Relaxed structures from a DFT study of W (Im-3m); under a constant hydrostatic tension of 2 GPa, in tension along [100]

They can include metastable forms, forms that only their symmetry keeps from distorting, and reference structures, such as a clean host or a free molecule. Many lattices were held, and may come from another functional.

The crystal (W), relaxed in r2SCAN with its tensile strain held at 1% and its other strains free, under a hydrostatic tension of 2 GPa:
{"group": "I4/mmm", "cell": {"a": 3.165, "c": 3.205}, "sites": [["W", "2a", 0, 0, 0]]}

The crystal (W), relaxed in r2SCAN with its tensile strain held at 2.5% and its other strains free, under a hydrostatic tension of 2 GPa:
{"group": "I4/mmm", "cell": {"a": 3.153, "c": 3.253}, "sites": [["W", "2a", 0, 0, 0]]}

The crystal (W), relaxed in r2SCAN with its tensile strain held at 5% and its other strains free, under a hydrostatic tension of 2 GPa:
{"group": "I4/mmm", "cell": {"a": 3.133, "c": 3.332}, "sites": [["W", "2a", 0, 0, 0]]}

The crystal (W), relaxed in r2SCAN with its tensile strain held at 7.5% and its other strains free, under a hydrostatic tension of 2 GPa:
{"group": "I4/mmm", "cell": {"a": 3.111, "c": 3.412}, "sites": [["W", "2a", 0, 0, 0]]}

The crystal (W), relaxed in r2SCAN with its tensile strain held at 10% and its other strains free, under a hydrostatic tension of 2 GPa:
{"group": "I4/mmm", "cell": {"a": 3.088, "c": 3.491}, "sites": [["W", "2a", 0, 0, 0]]}

The crystal (W), relaxed in r2SCAN with its tensile strain held at 12.5% and its other strains free, under a hydrostatic tension of 2 GPa:
{"group": "I4/mmm", "cell": {"a": 3.061, "c": 3.57}, "sites": [["W", "2a", 0, 0, 0]]}

The crystal (W), relaxed in r2SCAN with its tensile strain held at 17.5% and its other strains free, under a hydrostatic tension of 2 GPa:
{"group": "I4/mmm", "cell": {"a": 3.007, "c": 3.729}, "sites": [["W", "2a", 0, 0, 0]]}

The crystal (W), relaxed in r2SCAN with its tensile strain held at 20% and its other strains free, under a hydrostatic tension of 2 GPa:
{"group": "I4/mmm", "cell": {"a": 2.975, "c": 3.808}, "sites": [["W", "2a", 0, 0, 0]]}

The crystal (W), relaxed in r2SCAN with its tensile strain held at 15% and its other strains free, under a hydrostatic tension of 2 GPa:
{"group": "I4/mmm", "cell": {"a": 3.035, "c": 3.65}, "sites": [["W", "2a", 0, 0, 0]]}

The crystal (W), relaxed in PBEsol with its tensile strain held at 1% and its other strains free, under a hydrostatic tension of 2 GPa:
{"group": "I4/mmm", "cell": {"a": 3.152, "c": 3.192}, "sites": [["W", "2a", 0, 0, 0]]}

The crystal (W), relaxed in PBEsol with its tensile strain held at 2.5% and its other strains free, under a hydrostatic tension of 2 GPa:
{"group": "I4/mmm", "cell": {"a": 3.139, "c": 3.239}, "sites": [["W", "2a", 0, 0, 0]]}

The crystal (W), relaxed in PBEsol with its tensile strain held at 5% and its other strains free, under a hydrostatic tension of 2 GPa:
{"group": "I4/mmm", "cell": {"a": 3.118, "c": 3.318}, "sites": [["W", "2a", 0, 0, 0]]}

The crystal (W), relaxed in PBEsol with its tensile strain held at 7.5% and its other strains free, under a hydrostatic tension of 2 GPa:
{"group": "I4/mmm", "cell": {"a": 3.096, "c": 3.397}, "sites": [["W", "2a", 0, 0, 0]]}

The crystal (W), relaxed in PBEsol with its tensile strain held at 10% and its other strains free, under a hydrostatic tension of 2 GPa:
{"group": "I4/mmm", "cell": {"a": 3.072, "c": 3.476}, "sites": [["W", "2a", 0, 0, 0]]}

The crystal (W), relaxed in PBEsol with its tensile strain held at 12.5% and its other strains free, under a hydrostatic tension of 2 GPa:
{"group": "I4/mmm", "cell": {"a": 3.045, "c": 3.555}, "sites": [["W", "2a", 0, 0, 0]]}

The crystal (W), relaxed in PBEsol with its tensile strain held at 17.5% and its other strains free, under a hydrostatic tension of 2 GPa:
{"group": "I4/mmm", "cell": {"a": 2.986, "c": 3.713}, "sites": [["W", "2a", 0, 0, 0]]}

The crystal (W), relaxed in PBEsol with its tensile strain held at 16.25% and its other strains free, under a hydrostatic tension of 2 GPa:
{"group": "I4/mmm", "cell": {"a": 3.003, "c": 3.674}, "sites": [["W", "2a", 0, 0, 0]]}

The crystal (W), relaxed in PBEsol with its tensile strain held at 15% and its other strains free, under a hydrostatic tension of 2 GPa:
{"group": "I4/mmm", "cell": {"a": 3.017, "c": 3.634}, "sites": [["W", "2a", 0, 0, 0]]}

The crystal (W), relaxed in RPBE with its tensile strain held at 1% and its other strains free, under a hydrostatic tension of 2 GPa:
{"group": "I4/mmm", "cell": {"a": 3.195, "c": 3.235}, "sites": [["W", "2a", 0, 0, 0]]}

The crystal (W), relaxed in RPBE with its tensile strain held at 2.5% and its other strains free, under a hydrostatic tension of 2 GPa:
{"group": "I4/mmm", "cell": {"a": 3.182, "c": 3.283}, "sites": [["W", "2a", 0, 0, 0]]}

The crystal (W), relaxed in RPBE with its tensile strain held at 5% and its other strains free, under a hydrostatic tension of 2 GPa:
{"group": "I4/mmm", "cell": {"a": 3.16, "c": 3.363}, "sites": [["W", "2a", 0, 0, 0]]}

The crystal (W), relaxed in RPBE with its tensile strain held at 7.5% and its other strains free, under a hydrostatic tension of 2 GPa:
{"group": "I4/mmm", "cell": {"a": 3.138, "c": 3.443}, "sites": [["W", "2a", 0, 0, 0]]}

The crystal (W), relaxed in RPBE with its tensile strain held at 10% and its other strains free, under a hydrostatic tension of 2 GPa:
{"group": "I4/mmm", "cell": {"a": 3.114, "c": 3.523}, "sites": [["W", "2a", 0, 0, 0]]}

The crystal (W), relaxed in RPBE with its tensile strain held at 12.5% and its other strains free, under a hydrostatic tension of 2 GPa:
{"group": "I4/mmm", "cell": {"a": 3.088, "c": 3.603}, "sites": [["W", "2a", 0, 0, 0]]}

The crystal (W), relaxed in RPBE with its tensile strain held at 17.5% and its other strains free, under a hydrostatic tension of 2 GPa:
{"group": "I4/mmm", "cell": {"a": 3.03, "c": 3.764}, "sites": [["W", "2a", 0, 0, 0]]}

The crystal (W), relaxed in RPBE with its tensile strain held at 15% and its other strains free, under a hydrostatic tension of 2 GPa:
{"group": "I4/mmm", "cell": {"a": 3.06, "c": 3.684}, "sites": [["W", "2a", 0, 0, 0]]}
